Relaxed structures from a DFT study of F at the coincidence interface of Rh(111) with O-terminated α-quartz SiO2(0001)

They can include metastable forms and reference structures, such as a clean host or a free molecule. Learned potentials proposed many of the starting structures, and made any amorphous part.

A periodic cell (FO48Rh91Si20), relaxed in r2SCAN with the first 25 atoms held:
160
Lattice="9.4058 2.3273 0 -6.7184 6.982 0 1.2485 0.1723 25.9086" pbc="T T T"
Si 6.759 2.801 22.11
Si -1.368 5.138 22.058
Si 3.538 5.823 22.062
Si 2.086 1.313 22.208
O 3.373 4.377 22.746
O -1.417 3.805 22.944
O 6.399 4.162 22.872
O -1.533 6.417 23.088
O -4.511 6.906 23.083
O 6.554 1.607 23.213
O 1.36 2.375 23.244
O 3.611 6.901 23.314
Rh -2.983 6.443 24.559
Rh 3.714 4.147 24.734
Rh -0.254 1.803 24.829
Rh 5.121 1.808 24.815
Rh 1.062 4.144 24.845
Rh 6.403 4.155 24.824
Rh -0.327 6.392 24.82
Rh 5.032 6.444 24.834
Rh 1.053 8.769 24.837
Rh 3.719 8.832 24.817
Rh 2.431 1.874 24.937
Rh -1.655 4.065 24.865
Rh 2.333 6.461 24.858
Rh 2.51 0.879 1.049
Rh 3.829 3.209 1.04
Rh 6.524 3.217 1.039
Rh -0.213 5.523 1.034
Rh 5.145 5.534 1.049
Rh 1.157 7.871 1.049
Rh -0.191 0.862 1.111
Rh -1.559 3.209 1.111
Rh 1.161 3.215 1.114
Rh -2.919 5.534 1.052
Rh 2.483 5.528 1.116
Rh -1.543 7.846 1.121
Rh 3.846 7.866 1.062
Rh 7.862 2.414 3.248
Rh -4.229 4.761 3.242
Rh -0.198 2.421 3.279
Rh 2.494 2.419 3.261
Rh 5.184 2.417 3.283
Rh -1.551 4.743 3.283
Rh 3.836 4.745 3.261
Rh 6.527 4.743 3.269
Rh 1.144 4.754 3.278
Rh -5.569 7.073 3.263
Rh -2.874 7.075 3.292
Rh -0.199 7.067 3.257
Rh 2.49 7.071 3.293
Rh 1.154 1.655 5.469
Rh 3.84 1.657 5.484
Rh 6.523 1.654 5.47
Rh -2.891 3.991 5.461
Rh -0.183 3.982 5.471
Rh 2.501 3.983 5.464
Rh 5.181 3.983 5.461
Rh 7.863 3.972 5.474
Rh -4.229 6.314 5.471
Rh -1.534 6.308 5.466
Rh 1.162 6.317 5.472
Rh 3.835 6.31 5.473
Rh 2.496 8.637 5.474
Rh -1.53 3.219 7.635
Rh 5.189 5.545 7.638
Rh -0.18 5.556 7.638
Rh -0.185 0.892 7.663
Rh 2.495 0.892 7.679
Rh 1.141 3.227 7.666
Rh 3.836 3.213 7.686
Rh 6.533 3.213 7.673
Rh -2.874 5.533 7.661
Rh 2.5 5.539 7.708
Rh -1.539 7.872 7.691
Rh 1.162 7.875 7.668
Rh 3.84 7.875 7.691
Rh -0.209 2.411 9.847
Rh -1.51 4.719 9.84
Rh 6.52 4.734 9.842
Rh -0.192 7.093 9.824
Rh 5.194 7.104 9.823
Rh 2.506 2.443 9.857
Rh 5.146 2.428 9.893
Rh 7.853 2.401 9.911
Rh 1.187 4.776 9.893
Rh 3.829 4.754 9.873
Rh -5.545 7.086 9.898
Rh -2.882 7.106 9.862
Rh 2.511 7.089 9.939
Rh 1.116 1.759 11.932
Rh -2.83 4.002 11.933
Rh -1.515 6.264 11.892
Rh 6.414 1.657 12.014
Rh -0.159 4.008 12.016
Rh 5.22 3.971 11.963
Rh 7.867 4.001 12.002
Rh 3.906 6.393 12.026
Rh -4.141 6.308 12.138
Rh 1.118 6.421 12.073
Rh 2.514 8.659 12.052
Rh 2.509 4.104 12.163
F 2.788 1.253 12.942
O 3.985 3.552 13.559
O 5.508 5.899 13.628
O 5.386 1.366 13.792
O 1.213 4.016 13.774
O 8.046 4.118 13.947
O 2.725 8.783 13.988
O 0.489 6.526 14.124
O -3.611 6.11 14.261
Rh -1.551 6.468 14.324
Si 4.488 2.459 14.646
Si 8.934 3.089 14.827
Si -3.531 4.579 14.833
Si 1.251 5.269 14.828
O -1.917 4.625 15.305
O 2.724 5.756 15.27
O 0.787 1.584 15.443
O 3.4 1.717 15.585
O 5.524 3.185 15.666
O 8.069 2.55 16.087
O 5.08 6.458 16.148
O 0.493 4.837 16.198
Si 2.039 1.488 16.438
Si 3.578 6.059 16.611
Si 6.602 2.598 16.723
Si -1.009 4.59 16.708
O -4.736 7.054 17.233
O -0.553 8.084 17.156
O -1.212 3.146 17.349
O 3.559 4.745 17.53
O 3.051 7.305 17.49
O 1.968 2.635 17.572
O -1.448 5.752 17.743
O 6.605 3.516 18.05
Si 3.783 8.517 18.285
Si -0.942 7.154 18.416
Si 2.633 3.798 18.454
Si 7.32 4.857 18.571
O 9.312 2.362 19.005
O 6.203 5.917 18.985
O 1.433 4.614 19.154
O -2.132 7.82 19.284
O 0.336 6.938 19.384
O 4.753 7.99 19.46
O 3.582 3.231 19.613
O 8.3 4.594 19.827
Si 1.064 5.762 20.227
Si 5.685 6.886 20.159
Si 4.379 2.053 20.348
Si 9.109 3.281 20.321
O 5.817 2.585 20.819
O 1.172 1.286 20.882
O -2.495 5.281 20.911
O 2.363 6.277 21.027
O 4.897 5.988 21.224
O 0.064 5.188 21.337
O 8.277 2.632 21.543
O 3.576 1.602 21.674

A periodic cell (FO48Rh92Si20), relaxed in r2SCAN with the first 25 atoms held:
161
Lattice="9.4058 2.3273 0 -6.7184 6.982 0 1.2485 0.1723 25.9086" pbc="T T T"
Si 6.759 2.801 22.11
Si -1.368 5.138 22.058
Si 3.538 5.823 22.062
Si 2.086 1.313 22.208
O 3.373 4.377 22.746
O -1.417 3.805 22.944
O 6.399 4.162 22.872
O -1.533 6.417 23.088
O -4.511 6.906 23.083
O 6.554 1.607 23.213
O 1.36 2.375 23.244
O 3.611 6.901 23.314
Rh -2.983 6.443 24.559
Rh 3.714 4.147 24.734
Rh -0.254 1.803 24.829
Rh 5.121 1.808 24.815
Rh 1.062 4.144 24.845
Rh 6.403 4.155 24.824
Rh -0.327 6.392 24.82
Rh 5.032 6.444 24.834
Rh 1.053 8.769 24.837
Rh 3.719 8.832 24.817
Rh 2.431 1.874 24.937
Rh -1.655 4.065 24.865
Rh 2.333 6.461 24.858
Rh 2.508 0.878 1.046
Rh 3.825 3.209 1.034
Rh 6.521 3.218 1.038
Rh -0.219 5.526 1.031
Rh 5.141 5.535 1.047
Rh 1.154 7.872 1.047
Rh -0.194 0.862 1.103
Rh -1.563 3.21 1.104
Rh 1.156 3.215 1.109
Rh -2.922 5.533 1.052
Rh 2.478 5.528 1.111
Rh -1.546 7.845 1.116
Rh 3.844 7.866 1.058
Rh 7.858 2.414 3.241
Rh -4.24 4.761 3.24
Rh -0.202 2.423 3.265
Rh 2.486 2.421 3.255
Rh 5.177 2.42 3.267
Rh -1.56 4.74 3.277
Rh 3.827 4.745 3.252
Rh 6.515 4.741 3.265
Rh 1.135 4.756 3.267
Rh -5.575 7.075 3.256
Rh -2.881 7.075 3.287
Rh -0.208 7.068 3.255
Rh 2.482 7.07 3.286
Rh 1.144 1.657 5.461
Rh 3.826 1.652 5.464
Rh 6.512 1.659 5.455
Rh -2.9 3.977 5.459
Rh -0.204 3.985 5.455
Rh 2.483 3.981 5.459
Rh 5.166 3.982 5.454
Rh 7.859 3.98 5.453
Rh -4.239 6.309 5.466
Rh -1.544 6.306 5.464
Rh 1.148 6.315 5.463
Rh 3.824 6.309 5.464
Rh 2.483 8.639 5.456
Rh -0.207 0.893 7.643
Rh -2.89 5.533 7.648
Rh -0.189 5.548 7.634
Rh 5.166 5.548 7.638
Rh 2.469 0.893 7.667
Rh -1.537 3.208 7.651
Rh 1.133 3.222 7.666
Rh 3.816 3.22 7.654
Rh 6.515 3.216 7.66
Rh 2.481 5.529 7.693
Rh -1.548 7.872 7.656
Rh 1.149 7.873 7.65
Rh 3.819 7.869 7.668
Rh 5.15 2.463 9.797
Rh -1.518 4.729 9.83
Rh 6.494 4.747 9.837
Rh -5.574 7.078 9.843
Rh -2.895 7.085 9.792
Rh -0.207 7.097 9.805
Rh 5.176 7.093 9.83
Rh -0.206 2.426 9.86
Rh 2.459 2.436 9.904
Rh 7.837 2.434 9.869
Rh 1.157 4.771 9.9
Rh 3.785 4.783 9.887
Rh 2.454 7.108 9.898
Rh 3.834 1.641 11.914
Rh -2.865 3.987 11.915
Rh -1.549 6.286 11.889
Rh 1.151 1.574 12.04
Rh 6.47 1.719 11.989
Rh -0.172 4.012 12.028
Rh 5.151 4.037 11.979
Rh 7.83 4.019 12.005
Rh -4.167 6.323 12.038
Rh 3.796 6.384 11.982
Rh 2.453 8.672 12.004
Rh 1.078 6.433 12.084
Rh 2.461 4.03 12.252
O 5.05 1.452 13.689
O 9.867 2.542 13.693
O 3.949 3.777 13.748
O 6.058 5.839 13.71
O 1.08 4.046 13.797
O 7.954 4.248 13.955
F 3.978 7.027 14.041
O -3.642 6.264 14.137
O 0.429 6.583 14.146
Rh -1.678 6.551 14.318
Si 4.397 2.583 14.746
Si 5.588 7.01 14.732
Si 8.957 3.337 14.805
Si 1.102 5.29 14.886
O -2.153 4.91 15.416
O 2.562 5.614 15.448
O 3.249 1.847 15.605
O 0.627 1.832 15.687
O 5.572 3.085 15.707
O 8.116 2.401 15.848
O 5.018 6.413 16.142
O 0.288 4.885 16.214
Si 1.952 1.575 16.553
Si 6.725 2.476 16.668
Si -1.213 4.691 16.739
Si 3.543 6 16.661
O -0.445 7.978 17.142
O -4.813 7.059 17.178
O -1.37 3.202 17.287
O 3.026 7.26 17.535
O 3.613 4.698 17.607
O 1.986 2.608 17.78
O -1.53 5.77 17.91
O 6.783 3.391 17.994
Si 3.792 8.479 18.275
Si 7.324 4.806 18.537
Si -0.965 7.191 18.464
Si 2.629 3.85 18.562
O 9.34 2.307 19.036
O 6.146 5.752 19.045
O 1.413 4.732 19.135
O -2.166 7.984 19.209
O 4.837 7.962 19.386
O 0.259 7.014 19.509
O -1.037 2.264 19.753
O 3.522 3.354 19.797
Si 5.709 6.843 20.142
Si 9.127 3.276 20.309
Si 1.042 5.82 20.266
Si 4.359 2.118 20.379
O 5.817 2.611 20.822
O 1.187 1.282 20.877
O -2.454 5.248 20.868
O 2.366 6.311 21.042
O 4.903 6.028 21.255
O 0.09 5.185 21.386
O 8.276 2.66 21.536
O 3.591 1.577 21.692

A periodic cell (FO48Rh92Si20), relaxed in r2SCAN with the first 25 atoms held:
161
Lattice="9.4058 2.3273 0 -6.7184 6.982 0 1.2485 0.1723 25.9086" pbc="T T T"
Si 6.759 2.801 22.11
Si -1.368 5.138 22.058
Si 3.538 5.823 22.062
Si 2.086 1.313 22.208
O 3.373 4.377 22.746
O -1.417 3.805 22.944
O 6.399 4.162 22.872
O -1.533 6.417 23.088
O -4.511 6.906 23.083
O 6.554 1.607 23.213
O 1.36 2.375 23.244
O 3.611 6.901 23.314
Rh -2.983 6.443 24.559
Rh 3.714 4.147 24.734
Rh -0.254 1.803 24.829
Rh 5.121 1.808 24.815
Rh 1.062 4.144 24.845
Rh 6.403 4.155 24.824
Rh -0.327 6.392 24.82
Rh 5.032 6.444 24.834
Rh 1.053 8.769 24.837
Rh 3.719 8.832 24.817
Rh 2.431 1.874 24.937
Rh -1.655 4.065 24.865
Rh 2.333 6.461 24.858
Rh 2.513 0.872 1.045
Rh 3.829 3.203 1.036
Rh 6.524 3.213 1.036
Rh -0.212 5.52 1.03
Rh 5.146 5.529 1.046
Rh 1.159 7.866 1.046
Rh -0.186 0.855 1.105
Rh -1.556 3.203 1.101
Rh 1.162 3.21 1.112
Rh -2.916 5.527 1.053
Rh 2.485 5.522 1.113
Rh -1.54 7.84 1.118
Rh 3.85 7.86 1.059
Rh 7.868 2.404 3.24
Rh -4.228 4.749 3.237
Rh -0.192 2.412 3.267
Rh 2.498 2.41 3.255
Rh 5.189 2.407 3.276
Rh -1.548 4.732 3.271
Rh 1.148 4.747 3.27
Rh 3.839 4.734 3.257
Rh 6.53 4.731 3.255
Rh -5.565 7.063 3.259
Rh -2.87 7.063 3.286
Rh -0.195 7.058 3.254
Rh 2.493 7.061 3.289
Rh -2.889 3.964 5.446
Rh 1.158 1.643 5.461
Rh 3.843 1.643 5.467
Rh 6.531 1.643 5.461
Rh -0.189 3.972 5.452
Rh 2.501 3.967 5.463
Rh 5.187 3.966 5.454
Rh 7.878 3.966 5.452
Rh -4.223 6.296 5.463
Rh -1.53 6.292 5.461
Rh 1.166 6.3 5.466
Rh 3.839 6.293 5.465
Rh 2.501 8.624 5.467
Rh 2.493 0.864 7.649
Rh -1.529 3.196 7.633
Rh -0.17 5.528 7.633
Rh 5.195 5.528 7.632
Rh -0.187 0.872 7.657
Rh 1.146 3.205 7.661
Rh 3.845 3.2 7.664
Rh 6.543 3.196 7.66
Rh -2.866 5.511 7.65
Rh 2.503 5.519 7.705
Rh -1.522 7.846 7.664
Rh 3.842 7.846 7.675
Rh 1.17 7.855 7.658
Rh 2.516 2.417 9.812
Rh 5.189 2.415 9.826
Rh -1.496 4.696 9.84
Rh 6.535 4.714 9.849
Rh -2.874 7.055 9.799
Rh -0.168 7.062 9.811
Rh 5.199 7.071 9.814
Rh -0.185 2.398 9.862
Rh 7.877 2.391 9.897
Rh 1.2 4.748 9.906
Rh 3.833 4.746 9.863
Rh -5.558 7.045 9.864
Rh 2.513 7.063 9.938
Rh 3.855 1.643 11.899
Rh 1.168 1.658 11.897
Rh -2.822 3.971 11.939
Rh -1.531 6.263 11.897
Rh 6.504 1.684 12.002
Rh -0.156 4.002 12.033
Rh 5.194 3.973 11.971
Rh 7.892 3.99 12.036
Rh 3.904 6.353 12.027
Rh -4.178 6.277 12.057
Rh 1.111 6.413 12.073
Rh 2.529 8.652 12.066
Rh 2.509 4.087 12.226
F 2.292 1.557 13.551
O 5.486 5.965 13.625
O 3.957 3.715 13.738
O 5.108 1.419 13.755
O 1.131 4.108 13.779
O 8.025 4.092 13.985
O 2.777 8.813 13.996
O 0.405 6.623 14.136
O -3.672 6.175 14.257
Rh -1.644 6.521 14.335
Si 4.412 2.555 14.778
Si -3.592 4.647 14.838
Si 1.169 5.365 14.836
Si 8.948 3.089 14.863
O -1.979 4.688 15.327
O 2.639 5.856 15.276
O 0.718 1.62 15.583
O 5.589 3.168 15.692
O 3.39 1.823 15.793
O 8.092 2.466 16.097
O 5.017 6.483 16.137
O 0.433 4.894 16.206
Si 1.985 1.507 16.551
Si 3.524 6.063 16.612
Si -1.062 4.624 16.723
Si 6.642 2.557 16.755
O -0.552 8.055 17.179
O -1.256 3.166 17.336
O -4.755 7.028 17.264
O 3.495 4.689 17.448
O 3.034 7.263 17.572
O 1.872 2.601 17.734
O -1.493 5.756 17.798
O 6.645 3.486 18.074
Si 3.769 8.497 18.324
Si 2.604 3.816 18.482
Si -0.98 7.163 18.452
Si 7.318 4.856 18.574
O 9.299 2.354 19.027
O 6.173 5.889 18.992
O 1.435 4.688 19.157
O -2.178 7.868 19.277
O 0.281 6.971 19.447
O 4.75 7.989 19.496
O 3.592 3.306 19.641
O -1.091 2.287 19.822
Si 5.686 6.873 20.167
Si 9.109 3.296 20.326
Si 1.053 5.801 20.255
Si 4.366 2.095 20.354
O 5.818 2.592 20.819
O 1.175 1.292 20.881
O -2.477 5.268 20.894
O 2.364 6.309 21.042
O 4.906 5.981 21.241
O 0.079 5.188 21.367
O 8.279 2.649 21.55
O 3.572 1.625 21.679

A periodic cell (FO48Rh91Si20), relaxed in r2SCAN with the first 25 atoms held:
160
Lattice="9.4058 2.3273 0 -6.7184 6.982 0 1.2485 0.1723 25.9086" pbc="T T T"
Si 6.759 2.801 22.11
Si -1.368 5.138 22.058
Si 3.538 5.823 22.062
Si 2.086 1.313 22.208
O 3.373 4.377 22.746
O -1.417 3.805 22.944
O 6.399 4.162 22.872
O -1.533 6.417 23.088
O -4.511 6.906 23.083
O 6.554 1.607 23.213
O 1.36 2.375 23.244
O 3.611 6.901 23.314
Rh -2.983 6.443 24.559
Rh 3.714 4.147 24.734
Rh -0.254 1.803 24.829
Rh 5.121 1.808 24.815
Rh 1.062 4.144 24.845
Rh 6.403 4.155 24.824
Rh -0.327 6.392 24.82
Rh 5.032 6.444 24.834
Rh 1.053 8.769 24.837
Rh 3.719 8.832 24.817
Rh 2.431 1.874 24.937
Rh -1.655 4.065 24.865
Rh 2.333 6.461 24.858
Rh 2.511 0.877 1.048
Rh 3.828 3.207 1.036
Rh 6.522 3.217 1.041
Rh -0.214 5.524 1.031
Rh 1.158 7.871 1.048
Rh -0.188 0.861 1.107
Rh -1.558 3.208 1.103
Rh 1.161 3.214 1.112
Rh -2.917 5.53 1.056
Rh 2.484 5.527 1.117
Rh 5.144 5.533 1.051
Rh -1.542 7.845 1.12
Rh 3.847 7.866 1.058
Rh 7.865 2.412 3.242
Rh -4.23 4.757 3.243
Rh -0.196 2.419 3.269
Rh 2.493 2.419 3.257
Rh 5.184 2.417 3.28
Rh -1.552 4.738 3.278
Rh 3.837 4.745 3.265
Rh 6.525 4.738 3.268
Rh 1.144 4.755 3.27
Rh -5.567 7.072 3.263
Rh -2.874 7.071 3.288
Rh -0.2 7.066 3.256
Rh 2.491 7.069 3.293
Rh 3.835 1.65 5.469
Rh 1.154 1.653 5.473
Rh 6.524 1.652 5.464
Rh -2.881 3.97 5.466
Rh -0.191 3.981 5.453
Rh 2.494 3.979 5.46
Rh 5.172 3.975 5.468
Rh 7.875 3.975 5.457
Rh -4.227 6.308 5.467
Rh -1.536 6.302 5.465
Rh 1.159 6.309 5.467
Rh 3.835 6.316 5.48
Rh 2.495 8.638 5.468
Rh -0.177 5.541 7.635
Rh 5.187 5.544 7.639
Rh -0.185 0.888 7.673
Rh 2.478 0.887 7.674
Rh -1.524 3.207 7.655
Rh 1.146 3.212 7.673
Rh 3.842 3.216 7.661
Rh 6.544 3.214 7.655
Rh -2.879 5.531 7.657
Rh 2.492 5.528 7.704
Rh -1.533 7.862 7.667
Rh 1.166 7.87 7.657
Rh 3.833 7.86 7.682
Rh 5.181 2.439 9.808
Rh -1.506 4.714 9.844
Rh 6.528 4.74 9.846
Rh -2.901 7.083 9.8
Rh -0.178 7.079 9.8
Rh 5.19 7.099 9.822
Rh -0.165 2.41 9.893
Rh 2.485 2.413 9.876
Rh 7.881 2.423 9.897
Rh 1.19 4.738 9.902
Rh 3.821 4.762 9.855
Rh -5.565 7.082 9.919
Rh 2.505 7.078 9.934
Rh 3.876 1.663 11.896
Rh -2.844 4.008 11.938
Rh 5.191 3.998 11.948
Rh -1.537 6.271 11.889
Rh 6.488 1.69 11.985
Rh -0.172 4.038 12.019
Rh 7.881 4.005 11.999
Rh 3.886 6.371 12.033
Rh 2.485 8.662 12.027
Rh -4.243 6.307 12.13
Rh 1.096 6.413 12.062
Rh 2.516 4.081 12.197
F 2.089 1.262 12.863
O 5.482 5.955 13.63
O 5.114 1.403 13.734
O 3.927 3.679 13.717
O 1.141 4.051 13.741
O 8.043 4.13 13.933
O 2.739 8.818 13.945
O 0.408 6.575 14.124
O -3.679 6.17 14.29
Rh -1.639 6.5 14.334
Si 4.428 2.544 14.752
Si 8.95 3.111 14.804
Si -3.591 4.632 14.844
Si 1.181 5.309 14.804
O -1.975 4.665 15.322
O 2.646 5.817 15.255
O 0.759 1.62 15.476
O 3.36 1.774 15.678
O 5.577 3.158 15.69
O 8.101 2.519 16.062
O 5.016 6.467 16.142
O 0.448 4.845 16.179
Si 1.983 1.491 16.492
Si 3.516 6.051 16.597
Si 6.658 2.564 16.74
Si -1.047 4.605 16.709
O -4.783 7.024 17.225
O -0.517 8.054 17.162
O -1.242 3.154 17.335
O 3.496 4.688 17.45
O 3.016 7.261 17.542
O 1.895 2.592 17.67
O -1.467 5.753 17.769
O 6.649 3.483 18.064
Si 3.761 8.489 18.299
Si -0.952 7.156 18.432
Si 2.604 3.794 18.463
Si 7.326 4.849 18.572
O 9.3 2.342 19.021
O 6.186 5.885 18.992
O 1.429 4.649 19.153
O -2.149 7.855 19.263
O 0.307 6.952 19.424
O 4.759 7.98 19.458
O 3.589 3.272 19.616
O -1.084 2.276 19.819
Si 1.059 5.777 20.244
Si 5.689 6.875 20.159
Si 4.374 2.077 20.344
Si 9.111 3.282 20.324
O 5.817 2.592 20.818
O 1.176 1.281 20.88
O -2.481 5.272 20.895
O 2.366 6.29 21.031
O 4.902 5.99 21.233
O 0.075 5.184 21.356
O 8.277 2.64 21.547
O 3.572 1.613 21.666

A periodic cell (FO48Rh92Si20), relaxed in r2SCAN with the first 25 atoms held:
161
Lattice="9.4058 2.3273 0 -6.7184 6.982 0 1.2485 0.1723 25.9086" pbc="T T T"
Si 6.759 2.801 22.11
Si -1.368 5.138 22.058
Si 3.538 5.823 22.062
Si 2.086 1.313 22.208
O 3.373 4.377 22.746
O -1.417 3.805 22.944
O 6.399 4.162 22.872
O -1.533 6.417 23.088
O -4.511 6.906 23.083
O 6.554 1.607 23.213
O 1.36 2.375 23.244
O 3.611 6.901 23.314
Rh -2.983 6.443 24.559
Rh 3.714 4.147 24.734
Rh -0.254 1.803 24.829
Rh 5.121 1.808 24.815
Rh 1.062 4.144 24.845
Rh 6.403 4.155 24.824
Rh -0.327 6.392 24.82
Rh 5.032 6.444 24.834
Rh 1.053 8.769 24.837
Rh 3.719 8.832 24.817
Rh 2.431 1.874 24.937
Rh -1.655 4.065 24.865
Rh 2.333 6.461 24.858
Rh 2.508 0.872 1.045
Rh 3.825 3.204 1.035
Rh 6.521 3.214 1.037
Rh -0.218 5.52 1.03
Rh 5.141 5.53 1.048
Rh 1.154 7.867 1.048
Rh -0.193 0.856 1.104
Rh -1.561 3.204 1.103
Rh 1.156 3.209 1.112
Rh -2.922 5.526 1.052
Rh 2.479 5.522 1.113
Rh -1.546 7.838 1.116
Rh 3.844 7.86 1.061
Rh 7.859 2.403 3.244
Rh -4.239 4.75 3.24
Rh -0.202 2.411 3.266
Rh 2.486 2.41 3.256
Rh 5.178 2.407 3.266
Rh -1.559 4.729 3.275
Rh 1.137 4.747 3.27
Rh 3.829 4.733 3.256
Rh 6.517 4.729 3.265
Rh -5.576 7.063 3.259
Rh -2.879 7.064 3.287
Rh -0.205 7.057 3.255
Rh 2.482 7.06 3.29
Rh 1.144 1.639 5.462
Rh 3.824 1.632 5.463
Rh 6.515 1.642 5.457
Rh -2.899 3.96 5.456
Rh -0.202 3.969 5.455
Rh 2.484 3.964 5.461
Rh 5.17 3.965 5.451
Rh 7.863 3.962 5.457
Rh -4.238 6.29 5.465
Rh -1.542 6.288 5.461
Rh 1.151 6.301 5.468
Rh 3.827 6.292 5.467
Rh 2.486 8.622 5.468
Rh 3.83 3.194 7.637
Rh -2.883 5.511 7.646
Rh -0.185 5.53 7.633
Rh 5.173 5.522 7.64
Rh -0.202 0.871 7.656
Rh 2.474 0.872 7.666
Rh -1.532 3.188 7.651
Rh 1.137 3.2 7.667
Rh 6.525 3.192 7.665
Rh 2.483 5.506 7.693
Rh -1.542 7.849 7.655
Rh 3.821 7.846 7.681
Rh 1.154 7.856 7.667
Rh 5.157 2.434 9.79
Rh -1.522 4.705 9.833
Rh 6.504 4.72 9.837
Rh -2.899 7.059 9.794
Rh -0.203 7.076 9.805
Rh 5.177 7.067 9.816
Rh -0.205 2.405 9.858
Rh 2.465 2.41 9.891
Rh 7.867 2.407 9.93
Rh 1.158 4.746 9.895
Rh 3.793 4.763 9.871
Rh -5.571 7.058 9.854
Rh 2.473 7.087 9.921
Rh 3.824 1.602 11.91
Rh -2.85 3.969 11.927
Rh 5.149 3.98 11.947
Rh -1.564 6.262 11.891
Rh 1.149 1.588 12.014
Rh 6.451 1.697 12.002
Rh -0.187 4.005 12.031
Rh 7.806 4.022 12.038
Rh -4.17 6.292 12.045
Rh 3.829 6.309 11.98
Rh 1.052 6.396 12.044
Rh 2.441 8.629 12.125
Rh 2.443 3.989 12.214
O 5.609 5.924 13.648
O 0.449 0.494 13.657
O 5.052 1.417 13.712
O 3.929 3.717 13.701
F 3.251 7.31 13.693
O 1.093 4.054 13.797
O 7.868 4.441 14.003
O 0.428 6.586 14.14
O -3.678 6.212 14.216
Rh -1.649 6.529 14.336
Si 4.375 2.559 14.735
Si 8.907 3.522 14.806
Si -3.616 4.676 14.812
Si 1.147 5.309 14.861
O -2.022 4.761 15.37
O 2.626 5.623 15.389
O 3.215 1.834 15.583
O 0.589 1.941 15.739
O 5.522 3.105 15.711
O 8.092 2.499 15.792
O 4.989 6.526 16.115
O 0.378 4.925 16.233
Si 1.931 1.615 16.557
Si 6.717 2.532 16.642
Si 3.533 6.053 16.638
Si -1.111 4.692 16.755
O -0.401 8.027 17.135
O -4.858 7.103 17.183
O -1.274 3.235 17.364
O 2.99 7.302 17.508
O 3.629 4.766 17.602
O 2.036 2.643 17.78
O -1.526 5.828 17.83
O 6.779 3.454 17.964
Si 3.76 8.509 18.271
Si -0.95 7.231 18.437
Si 2.663 3.893 18.558
Si 7.336 4.836 18.563
O 9.306 2.324 19.042
O 6.156 5.805 19.02
O 1.429 4.751 19.13
O 4.56 1.03 19.181
O 4.811 7.976 19.373
O 0.254 7.016 19.495
O -1.073 2.264 19.809
O 3.561 3.395 19.788
Si 5.696 6.869 20.137
Si 9.116 3.276 20.332
Si 1.041 5.83 20.265
Si 4.365 2.134 20.367
O 5.83 2.606 20.813
O 1.183 1.281 20.878
O -2.467 5.264 20.872
O 2.357 6.32 21.052
O 4.892 6.031 21.234
O 0.081 5.181 21.367
O 8.282 2.644 21.558
O 3.583 1.584 21.667
